Relaxed structures: F-43m GaP(110) on Fm-3m CaTe(100)

6 cells of GaP(110) on 6 of CaTe(100), with [1-1-1] along [011]; the film is strained by +1.4% and −4.5% in the plane and +0.8% along its normal. The learned potential PET-MAD placed the film on the substrate, for up to three pairs of terminations. DFT then relaxed up to 6 Å on each side of the interface, with the rest of the substrate held and the rest of the film rigid, and the same atoms of each slab alone.

The interface (36 Ca, 60 Ga, 60 P and 36 Te atoms), relaxed in r2SCAN+rVV10:
192
Lattice="8.994 0 0 0 13.491 0 0 0 50.4" pbc="T T F"
Te 0.003 -0.001 6.784
Te 4.5 -0.001 6.784
Te 0.003 4.496 6.784
Te 4.5 4.496 6.784
Te 0.003 8.993 6.784
Te 4.5 8.993 6.784
Ca 2.253 2.248 6.948
Ca 6.75 2.248 6.948
Ca 2.253 6.745 6.948
Ca 6.75 6.745 6.948
Ca 2.253 11.242 6.948
Ca 6.75 11.242 6.948
Ca 0.007 0.003 9.989
Ca 4.504 0.003 9.989
Te 2.251 2.25 10.041
Te 6.748 2.25 10.041
Ca 0.007 4.5 9.989
Ca 4.504 4.5 9.989
Te 2.251 6.747 10.041
Te 6.748 6.747 10.041
Ca 0.007 8.997 9.989
Ca 4.504 8.997 9.989
Te 2.251 11.244 10.041
Te 6.748 11.244 10.041
Te 0 0 13.194
Te 4.497 0 13.194
Ca 2.248 2.248 13.194
Ca 6.745 2.248 13.194
Te 0 4.497 13.194
Te 4.497 4.497 13.194
Ca 2.248 6.745 13.194
Ca 6.745 6.745 13.194
Te 0 8.994 13.194
Te 4.497 8.994 13.194
Ca 2.248 11.242 13.194
Ca 6.745 11.242 13.194
Ca 0 0 16.374
Ca 4.497 0 16.374
Te 2.248 2.248 16.374
Te 6.745 2.248 16.374
Ca 0 4.497 16.374
Ca 4.497 4.497 16.374
Te 2.248 6.745 16.374
Te 6.745 6.745 16.374
Ca 0 8.994 16.374
Ca 4.497 8.994 16.374
Te 2.248 11.242 16.374
Te 6.745 11.242 16.374
Te 0.028 0.007 19.539
Ca 6.748 2.25 19.534
Ca 2.251 2.254 19.502
Ca 2.23 6.779 19.537
Te 4.537 8.97 19.541
Te 8.956 9.019 19.519
Ca 2.273 11.206 19.513
Te 4.46 0.032 19.589
Te 0.04 4.465 19.587
Te 4.474 4.489 19.55
Ca 6.783 6.724 19.566
Ca 6.707 11.26 19.599
Te 6.761 2.245 22.611
Te 2.221 6.804 22.622
Te 2.273 11.187 22.589
Ca 8.992 13.414 22.619
Ca 4.482 4.546 22.655
Te 6.827 6.689 22.747
Ca 4.529 8.917 22.733
Ca 8.984 9.057 22.684
Ca 4.541 0.02 22.84
Te 6.681 11.27 22.818
Ca 8.982 4.458 22.851
Te 2.29 2.214 23.331
P 5.532 0.773 25.795
P 8.556 3.14 25.813
P 2.578 5.25 25.793
P 8.622 9.749 25.752
P 2.557 12.089 25.842
P 5.477 7.648 25.857
Ga 1.874 3.036 26.004
Ga 7.73 1.06 26.332
Ga 7.716 7.707 26.322
Ga 4.731 5.539 26.426
Ga 1.811 9.98 26.381
Ga 4.749 12.208 26.441
Ga 4.925 1.834 27.844
Ga 1.986 6.284 27.836
Ga 7.977 10.833 27.802
P 2.632 1.834 27.884
P 5.676 4.079 27.944
Ga 7.99 4.068 27.882
P 8.661 6.318 27.918
Ga 4.953 8.569 27.947
Ga 2.003 13.076 27.911
P 8.669 13.093 27.894
P 2.656 8.55 27.975
P 5.678 10.797 27.982
P 5.648 0.74 29.832
Ga 1.97 2.962 29.848
P 2.645 5.217 29.85
P 8.64 9.733 29.82
Ga 7.956 0.711 29.87
P 8.656 2.959 29.856
Ga 4.951 5.205 29.886
P 5.668 7.447 29.879
Ga 7.976 7.47 29.87
Ga 1.948 9.715 29.895
P 2.66 11.954 29.874
Ga 4.97 11.983 29.897
P 2.665 1.833 31.802
Ga 4.963 1.836 31.802
P 5.663 4.081 31.802
Ga 7.961 4.084 31.802
Ga 1.965 6.333 31.802
P 8.661 6.33 31.802
P 2.665 8.578 31.802
Ga 4.963 8.581 31.802
P 5.663 10.827 31.802
Ga 7.961 10.83 31.802
Ga 1.965 13.078 31.802
P 8.661 13.075 31.802
P 5.663 0.708 33.739
Ga 7.961 0.712 33.738
Ga 1.965 2.96 33.738
P 8.661 2.957 33.739
P 2.665 5.205 33.739
Ga 4.963 5.209 33.738
P 5.663 7.454 33.739
Ga 7.961 7.457 33.738
Ga 1.965 9.706 33.738
P 8.661 9.702 33.739
P 2.665 11.951 33.739
Ga 4.963 11.954 33.738
P 2.665 1.833 35.675
Ga 4.963 1.836 35.675
P 5.663 4.081 35.675
Ga 7.961 4.084 35.675
Ga 1.965 6.333 35.675
P 8.661 6.33 35.675
P 2.665 8.578 35.675
Ga 4.963 8.581 35.675
P 5.663 10.827 35.675
Ga 7.961 10.83 35.675
Ga 1.965 13.078 35.675
P 8.661 13.075 35.675
P 5.663 0.708 37.611
Ga 7.961 0.712 37.611
Ga 1.965 2.96 37.611
P 8.661 2.957 37.611
P 2.665 5.205 37.611
Ga 4.963 5.209 37.611
P 5.663 7.454 37.611
Ga 7.961 7.457 37.611
Ga 1.965 9.706 37.611
P 8.661 9.702 37.611
P 2.665 11.951 37.611
Ga 4.963 11.954 37.611
Ga 4.957 1.853 39.518
Ga 7.955 4.102 39.518
Ga 1.959 6.35 39.518
Ga 4.957 8.599 39.518
Ga 7.955 10.847 39.518
Ga 1.959 13.096 39.518
P 2.651 1.852 39.562
P 5.649 4.1 39.562
P 8.647 6.349 39.562
P 2.651 8.597 39.562
P 5.649 10.846 39.562
P 8.647 13.094 39.562
P 5.652 0.707 41.455
P 8.65 2.955 41.455
P 2.654 5.204 41.455
P 5.652 7.452 41.455
P 8.65 9.701 41.455
P 2.654 11.949 41.455
Ga 7.955 0.706 41.557
Ga 1.959 2.954 41.557
Ga 4.957 5.203 41.557
Ga 7.955 7.451 41.557
Ga 1.959 9.7 41.557
Ga 4.957 11.948 41.557
Ga 4.737 2.152 43.013
Ga 7.735 4.4 43.013
Ga 1.739 6.649 43.013
Ga 4.737 8.897 43.013
Ga 7.735 11.146 43.013
Ga 1.739 13.394 43.013
P 2.552 1.962 43.636
P 5.55 4.21 43.636
P 8.548 6.459 43.636
P 2.552 8.707 43.636
P 5.55 10.956 43.636
P 8.548 13.204 43.636

The strained slab of F-43m GaP(110) alone (60 Ga and 60 P atoms), relaxed in r2SCAN+rVV10:
120
Lattice="8.994 0 0 0 13.491 0 0 0 32" pbc="T T F"
P 5.559 0.832 7.061
P 8.557 3.08 7.061
P 2.561 5.329 7.06
P 5.559 7.577 7.061
P 8.557 9.826 7.061
P 2.561 12.074 7.061
Ga 7.743 1.022 7.69
Ga 1.747 3.27 7.69
Ga 4.745 5.518 7.69
Ga 7.743 7.767 7.69
Ga 1.747 10.015 7.69
Ga 4.745 12.264 7.69
Ga 4.976 1.821 9.138
Ga 7.974 4.07 9.138
Ga 1.978 6.318 9.138
Ga 4.976 8.567 9.138
Ga 7.974 10.815 9.138
Ga 1.978 13.063 9.138
P 2.669 1.823 9.238
P 5.667 4.072 9.238
P 8.665 6.32 9.238
P 2.669 8.569 9.238
P 5.667 10.817 9.239
P 8.665 13.066 9.239
P 5.659 0.724 11.137
P 8.658 2.972 11.137
P 2.661 5.221 11.137
P 5.659 7.469 11.137
P 8.657 9.717 11.137
P 2.661 11.966 11.137
Ga 7.968 0.721 11.18
Ga 1.972 2.97 11.18
Ga 4.97 5.218 11.18
Ga 7.968 7.467 11.18
Ga 1.972 9.715 11.18
Ga 4.97 11.964 11.18
P 2.674 1.83 13.095
Ga 4.973 1.833 13.095
P 5.672 4.078 13.095
Ga 7.971 4.081 13.095
Ga 1.975 6.33 13.095
P 8.67 6.327 13.095
P 2.674 8.575 13.095
Ga 4.973 8.578 13.095
P 5.672 10.824 13.095
Ga 7.971 10.827 13.095
Ga 1.975 13.075 13.095
P 8.67 13.072 13.095
P 5.672 0.705 15.032
Ga 7.971 0.709 15.031
Ga 1.975 2.957 15.031
P 8.67 2.954 15.032
P 2.674 5.202 15.032
Ga 4.973 5.206 15.031
P 5.672 7.451 15.032
Ga 7.971 7.454 15.031
Ga 1.975 9.703 15.031
P 8.67 9.699 15.032
P 2.674 11.948 15.032
Ga 4.973 11.951 15.031
P 2.674 1.83 16.968
Ga 4.973 1.833 16.968
P 5.672 4.078 16.968
Ga 7.971 4.081 16.968
Ga 1.975 6.33 16.968
P 8.67 6.327 16.968
P 2.674 8.575 16.968
Ga 4.973 8.578 16.968
P 5.672 10.824 16.968
Ga 7.971 10.827 16.968
Ga 1.975 13.075 16.968
P 8.67 13.072 16.968
P 5.672 0.705 18.904
Ga 7.971 0.709 18.904
Ga 1.975 2.957 18.904
P 8.67 2.954 18.904
P 2.674 5.202 18.904
Ga 4.973 5.206 18.904
P 5.672 7.451 18.904
Ga 7.971 7.454 18.904
Ga 1.975 9.703 18.904
P 8.67 9.699 18.904
P 2.674 11.948 18.904
Ga 4.973 11.951 18.904
Ga 4.966 1.85 20.811
Ga 7.964 4.099 20.811
Ga 1.968 6.347 20.811
Ga 4.966 8.596 20.811
Ga 7.964 10.844 20.811
Ga 1.968 13.093 20.811
P 2.66 1.849 20.855
P 5.658 4.097 20.855
P 8.656 6.346 20.855
P 2.66 8.594 20.855
P 5.658 10.843 20.855
P 8.656 13.091 20.855
P 5.662 0.704 22.748
P 8.66 2.952 22.748
P 2.664 5.201 22.748
P 5.662 7.449 22.748
P 8.66 9.698 22.748
P 2.664 11.946 22.748
Ga 7.964 0.703 22.85
Ga 1.968 2.951 22.85
Ga 4.966 5.2 22.85
Ga 7.964 7.448 22.85
Ga 1.968 9.697 22.85
Ga 4.966 11.945 22.85
Ga 4.747 2.149 24.306
Ga 7.745 4.397 24.306
Ga 1.749 6.646 24.306
Ga 4.747 8.894 24.306
Ga 7.745 11.143 24.306
Ga 1.749 13.391 24.306
P 2.562 1.959 24.929
P 5.559 4.207 24.929
P 8.557 6.456 24.929
P 2.562 8.704 24.929
P 5.559 10.953 24.929
P 8.557 13.201 24.929
